Relaxed point defects in Al8As6S3 (Cmc21)

Each is one defect in a periodic cell, named by the atoms that it adds and removes. Nearby atoms may have rearranged, and its site needn't be the most stable one. Unless it was free, the lattice is the bulk crystal's, which may come from another functional.

Ge in place of one As atom (Al32As23GeS12, charge +1), loosely relaxed in r2SCAN+rVV10:
68
Lattice="11.7341 0 0 5.867 -10.2217 0 0 0 -12.9071" pbc="T T T"
Al 1.87 -2.341 -12.817
Al 10.015 -2.196 -12.791
Ge 4.313 -5.836 -10.72
As 9.398 -9.155 -10.523
As 13.599 -9.109 -10.542
S 5.489 -7.978 -10.494
As 11.791 -5.709 -10.549
As 8.023 -5.542 -10.532
S 2.191 -2.682 -10.522
As 5.902 -2.157 -10.537
S 9.874 -2.184 -10.459
Al 11.509 -8.038 -9.767
Al 6.025 -4.418 -9.719
Al 9.942 -4.351 -9.701
Al 3.796 -1.241 -9.712
Al 7.952 -1.175 -9.71
Al 7.626 -7.722 -9.575
Al 13.868 -4.839 -9.649
Al 15.271 -7.861 -9.38
As 11.651 -8.022 -7.321
S 7.752 -7.909 -7.287
As 5.885 -4.603 -7.295
As 13.725 -4.573 -7.254
As 9.807 -4.479 -7.276
As 3.804 -1.175 -7.279
As 7.944 -1.162 -7.27
S 15.58 -7.99 -7.166
S 11.759 -1.172 -7.074
Al 9.613 -9.079 -6.513
Al 13.666 -9.098 -6.463
Al 3.919 -5.776 -6.451
Al 7.874 -5.735 -6.499
Al 11.724 -5.73 -6.523
Al 5.876 -2.272 -6.498
Al 1.801 -2.272 -6.397
Al 9.968 -2.222 -6.347
As 9.62 -9.118 -4.063
As 7.873 -5.736 -4.064
As 11.728 -5.674 -4.091
S 1.948 -2.347 -4.074
As 5.867 -2.246 -4.065
As 13.746 -9.104 -4.037
As 3.938 -5.76 -4.036
S 9.798 -2.287 -4.031
S 5.866 -9.099 -3.836
Al 11.679 -7.998 -3.279
Al 5.911 -4.548 -3.327
Al 9.786 -4.462 -3.277
Al 13.72 -4.517 -3.328
Al 3.798 -1.212 -3.293
Al 7.92 -1.196 -3.271
Al 15.794 -8.045 -3.184
Al 7.635 -7.996 -3.145
S 15.64 -8.009 -0.872
As 5.919 -4.59 -0.894
As 13.714 -4.557 -0.899
As 11.677 -8.019 -0.835
S 7.81 -7.883 -0.817
As 9.836 -4.451 -0.834
As 3.825 -1.178 -0.839
As 7.983 -1.156 -0.821
S 11.856 -1.103 -0.386
Al 3.921 -5.817 -0.226
Al 9.614 -9.083 -0.07
Al 13.749 -9.056 -0.104
Al 7.91 -5.702 -0.073
Al 11.755 -5.713 -0.095
Al 5.904 -2.265 -0.076

Ge in place of one As atom (Al64As47GeS24, charge -1), relaxed in r2SCAN+rVV10:
136
Lattice="5.867 -10.2217 -6.4535 -5.867 -10.2217 6.4535 -11.7341 0 -12.9071" pbc="T T T"
S -7.822 -12.528 -16.948
S -5.911 -9.078 -16.694
Al -7.674 -7.982 -16.044
As -7.836 -14.723 -13.743
As -9.661 -11.36 -13.746
S -7.834 -7.915 -13.72
S -3.941 -7.924 -13.692
As -9.767 -4.481 -13.748
S -5.868 -11.376 -13.471
Al -9.755 -15.992 -12.951
Al -9.686 -9.046 -12.965
Al -2.054 -9.044 -13
Al -7.849 -5.745 -12.961
Al -7.657 -12.465 -12.817
Al -4.066 -12.453 -12.817
Al -9.927 -2.22 -12.809
As -9.79 -15.969 -10.51
As -13.707 -15.945 -10.519
As -5.851 -15.851 -10.536
As -11.741 -12.459 -10.533
S -7.832 -12.532 -10.492
S -3.903 -12.509 -10.487
As -13.806 -9.088 -10.522
As -9.664 -9.088 -10.516
As -2.06 -9.087 -10.531
As -7.83 -5.747 -10.518
As -3.892 -5.746 -10.516
As -11.732 -5.642 -10.549
S -9.776 -2.333 -10.496
S -5.861 -9.093 -10.244
Al -11.731 -14.761 -9.765
Al -7.857 -14.717 -9.75
Al -0.004 -7.966 -9.752
Al -5.859 -4.557 -9.766
Al -7.921 -1.142 -9.755
Al -3.89 -14.683 -9.742
Al -13.789 -11.403 -9.739
Al -9.69 -11.403 -9.739
Al -2.037 -11.394 -9.747
Al -11.734 -7.973 -9.746
Al -13.71 -4.479 -9.731
Al -9.748 -4.482 -9.737
Al -9.931 -18.265 -9.593
Al -7.654 -8.001 -9.593
Al -4.066 -8.004 -9.603
As -5.858 -18.191 -7.293
As -11.735 -14.809 -7.317
As -7.838 -14.717 -7.299
As -3.898 -14.71 -7.294
As -13.798 -11.357 -7.304
As -9.671 -11.36 -7.286
As -2.064 -11.361 -7.289
As 2.073 -11.358 -7.285
As -11.743 -7.986 -7.318
As 0.003 -7.975 -7.303
S -15.652 -7.914 -7.305
S -7.823 -7.928 -7.269
S -3.909 -7.922 -7.272
As -5.871 -4.594 -7.316
As -9.772 -4.493 -7.293
As -1.968 -4.487 -7.295
As -7.932 -1.154 -7.28
S -5.87 -11.369 -7.023
Al -9.757 -15.983 -6.509
Al -1.984 -15.978 -6.515
Al -5.867 -15.9 -6.538
Al -11.744 -12.475 -6.505
Al 0.004 -12.478 -6.521
Al -13.797 -9.043 -6.467
Al -9.699 -9.039 -6.508
Al -2.046 -9.044 -6.523
Al 2.051 -9.041 -6.513
Al -7.855 -5.756 -6.513
Al -11.731 -5.693 -6.527
Al -3.889 -5.75 -6.514
Al 0.002 -5.671 -6.541
Al -5.871 -2.253 -6.519
Al -7.666 -12.459 -6.371
Al -4.076 -12.454 -6.373
As -3.798 -19.305 -4.057
As -1.968 -15.958 -4.07
As -5.863 -15.849 -4.088
As -11.736 -12.489 -4.061
As 0.003 -12.468 -4.075
Ge -13.813 -9.081 -4.054
As -9.657 -9.074 -4.056
As -2.066 -9.085 -4.07
As 2.055 -9.08 -4.061
As -7.836 -5.736 -4.067
As -3.896 -5.732 -4.069
As 0.002 -5.631 -4.095
As -5.855 -2.248 -4.069
S -7.821 -12.523 -4.042
S -3.908 -12.52 -4.046
S -1.95 -2.297 -4.045
S -5.853 -9.077 -3.801
Al 0 -14.773 -3.311
Al -7.85 -14.692 -3.287
Al -3.883 -14.691 -3.285
Al -9.697 -11.394 -3.304
Al -2.045 -11.4 -3.291
Al 2.053 -11.397 -3.29
Al -11.775 -7.993 -3.304
Al -0.006 -7.967 -3.295
Al -5.87 -4.551 -3.315
Al -1.978 -4.468 -3.288
Al 1.981 -4.462 -3.283
Al -3.813 -1.175 -3.285
Al -1.79 -18.216 -3.141
Al -7.657 -8.002 -3.148
Al -4.068 -7.991 -3.146
As 0.003 -14.813 -0.867
As -0.001 -7.978 -0.851
As -5.868 -4.592 -0.868
S -1.95 -18.144 -0.814
As -3.894 -14.71 -0.842
As -9.669 -11.357 -0.841
As -2.065 -11.362 -0.84
S -7.818 -7.926 -0.817
S -3.905 -7.917 -0.822
As -1.963 -4.484 -0.846
S -5.868 -11.37 -0.584
S 0.005 -1.148 -0.575
Al -1.976 -15.973 -0.053
Al 0.007 -12.48 -0.067
Al -9.692 -9.039 -0.061
Al -2.046 -9.047 -0.06
Al -3.882 -5.745 -0.062
Al 0.006 -5.673 -0.085
Al -4.076 -12.452 0.08
Al -7.666 -12.446 0.08
Al -1.782 -2.227 0.089
S -3.922 -12.518 2.401
As -3.898 -5.729 2.375
S -5.871 -9.071 2.629
Al -4.078 -7.987 3.301

Ge in place of one As atom (Al64As47GeS24, atomic moments summing to 0.5 μB), relaxed in r2SCAN+rVV10:
136
Lattice="5.867 -10.2217 -6.4535 -5.867 -10.2217 6.4535 -11.7341 0 -12.9071" pbc="T T T"
S -7.829 -12.533 -16.951
S -5.933 -9.123 -16.702
Al -7.7 -8.003 -16.042
As -9.767 -4.486 -13.755
As -7.838 -14.726 -13.748
As -9.668 -11.365 -13.749
As -2.079 -11.366 -13.708
S -7.831 -7.921 -13.72
S -3.945 -7.943 -13.667
S -5.878 -11.375 -13.473
Al -9.751 -16.011 -12.979
Al -9.69 -9.052 -12.971
Al -2.038 -9.039 -12.963
Al -7.855 -5.75 -12.964
Al -7.669 -12.467 -12.823
Al -4.088 -12.453 -12.797
Al -9.944 -2.224 -12.831
As -11.742 -5.642 -10.557
As -9.727 -16.073 -10.523
As -13.697 -15.969 -10.522
As -5.834 -15.84 -10.545
S -7.839 -12.562 -10.498
As -11.713 -12.515 -10.532
S -3.914 -12.504 -10.476
As -13.792 -9.107 -10.53
As -9.662 -9.096 -10.522
As -2.07 -9.064 -10.511
As -7.843 -5.732 -10.521
As -3.92 -5.705 -10.512
S -9.827 -2.317 -10.499
S -5.866 -9.076 -10.256
Al -11.709 -14.828 -9.759
Al -13.773 -11.431 -9.756
Al -11.729 -7.975 -9.764
Al -5.899 -4.511 -9.76
Al -7.839 -14.735 -9.738
Al -3.873 -14.676 -9.732
Al -9.684 -11.412 -9.742
Al -2.047 -11.383 -9.736
Al -0.001 -7.958 -9.742
Al -13.721 -4.484 -9.74
Al -9.77 -4.484 -9.735
Al -8.026 -1.152 -9.691
Al -7.659 -7.995 -9.595
Al -4.085 -7.98 -9.591
Al -10.003 -18.336 -9.52
As -5.854 -18.187 -7.278
As -11.735 -14.813 -7.314
As -7.84 -14.72 -7.295
As -3.895 -14.708 -7.289
As -13.805 -11.367 -7.313
As -9.672 -11.36 -7.29
As -2.068 -11.36 -7.284
As 2.066 -11.363 -7.285
As -11.727 -7.975 -7.335
As -0.002 -7.974 -7.298
S -15.667 -7.935 -7.32
S -7.824 -7.921 -7.271
S -3.917 -7.918 -7.266
As -5.874 -4.583 -7.317
As -9.769 -4.482 -7.293
As -1.968 -4.484 -7.29
S -5.875 -11.372 -7.027
Al -9.757 -15.975 -6.5
Al -1.982 -15.979 -6.51
Al -5.862 -15.89 -6.527
Al -11.745 -12.466 -6.524
Al 0 -12.482 -6.518
Al -13.788 -9.033 -6.549
Al -9.693 -9.039 -6.516
Al -2.051 -9.044 -6.518
Al 2.045 -9.046 -6.52
Al -7.855 -5.751 -6.51
Al -11.73 -5.685 -6.539
Al -3.888 -5.747 -6.513
Al 0.002 -5.673 -6.538
Al -5.862 -2.253 -6.512
Al -7.669 -12.456 -6.37
Al -4.079 -12.451 -6.366
As -3.803 -19.304 -4.053
As -1.974 -15.963 -4.066
As -5.871 -15.843 -4.083
As -0.003 -12.482 -4.073
As -11.801 -12.398 -4.073
As -9.643 -9.067 -4.062
As -2.07 -9.09 -4.066
As 2.043 -9.094 -4.067
Ge -13.761 -9.016 -4.109
As -7.83 -5.732 -4.067
As -3.899 -5.733 -4.071
As 0.004 -5.634 -4.093
As -5.869 -2.237 -4.068
S -7.856 -12.52 -4.045
S -3.915 -12.519 -4.041
S -1.957 -2.296 -4.045
S -5.855 -9.079 -3.804
Al -0.001 -14.786 -3.312
Al -7.853 -14.685 -3.276
Al -3.885 -14.689 -3.282
Al -9.711 -11.375 -3.292
Al -2.047 -11.405 -3.289
Al 2.042 -11.408 -3.294
Al -11.709 -7.956 -3.275
Al -0.012 -7.969 -3.296
Al -5.867 -4.544 -3.313
Al -1.979 -4.468 -3.292
Al 1.986 -4.473 -3.289
Al -3.818 -1.175 -3.284
Al -1.79 -18.222 -3.143
Al -7.644 -7.993 -3.142
Al -4.07 -7.993 -3.144
As 0.004 -14.826 -0.862
As 0 -7.978 -0.853
As -5.871 -4.593 -0.868
As -1.967 -4.487 -0.851
S -1.952 -18.152 -0.816
As -3.896 -14.713 -0.841
As -9.671 -11.355 -0.838
As -2.062 -11.368 -0.837
S -7.818 -7.926 -0.815
S -3.909 -7.923 -0.819
S -5.866 -11.369 -0.584
S -0.005 -1.143 -0.583
Al -1.981 -15.982 -0.06
Al 0.007 -12.49 -0.072
Al -2.046 -9.051 -0.071
Al -9.683 -9.041 -0.051
Al -3.886 -5.75 -0.067
Al 0 -5.673 -0.094
Al -4.076 -12.454 0.079
Al -7.661 -12.445 0.083
Al -1.791 -2.232 0.084
S -3.916 -12.528 2.402
As -3.9 -5.745 2.372
S -5.879 -9.088 2.618
Al -4.082 -8.012 3.276
